Relaxed structures from a DFT study of a free-standing (10-10) film of 5 cation layers cut from wurtzite (P63mc) ZnO; bare

They can include metastable forms, forms that only their symmetry keeps from distorting, and reference structures, such as a clean host or a free molecule. Many lattices were held, and may come from another functional. Learned potentials proposed many of the starting structures, and made any amorphous part.

A film (10 O and 10 Zn atoms), relaxed in r2SCAN+rVV10:
20
Lattice="3.2307 0 0 0 5.2 0 0 0 26.1" pbc="T T F"
O 0.004 1.98 6.989
Zn 0.005 0.168 7.328
Zn 1.62 2.581 7.808
O 1.62 4.548 7.947
O 1.619 1.95 9.76
Zn 1.619 5.189 9.859
Zn 0.003 2.562 10.681
O 0.003 4.541 10.743
O 0.002 1.948 12.564
Zn 0.002 5.176 12.615
Zn 1.617 2.575 13.486
O 1.617 4.548 13.536
O 1.617 1.939 15.357
Zn 1.616 5.159 15.42
Zn 0.002 2.588 16.241
O 0.001 4.548 16.34
O 0.002 1.942 18.153
Zn 0 5.176 18.293
Zn 1.617 2.76 18.773
O 1.615 4.572 19.111

A film (10 O and 10 Zn atoms), relaxed in r2SCAN+rVV10:
20
Lattice="3.2307 0 0 0 5.2 0 0 0 26.2" pbc="T T F"
O 3.218 1.978 7.005
Zn 3.219 0.168 7.352
Zn 1.603 2.581 7.824
O 1.603 4.547 7.969
O 1.604 1.95 9.775
Zn 1.603 5.189 9.882
Zn 3.219 2.563 10.693
O 3.219 4.542 10.767
O 3.22 1.95 12.576
Zn 3.218 5.178 12.641
Zn 1.605 2.583 13.489
O 1.604 4.553 13.561
O 1.604 1.942 15.362
Zn 1.603 5.165 15.455
Zn 3.219 2.604 16.208
O 3.218 4.574 16.361
O 3.218 2.407 18.207
Zn 3.218 4.388 18.419
Zn 1.603 1.579 18.752
O 1.603 4.991 19.195
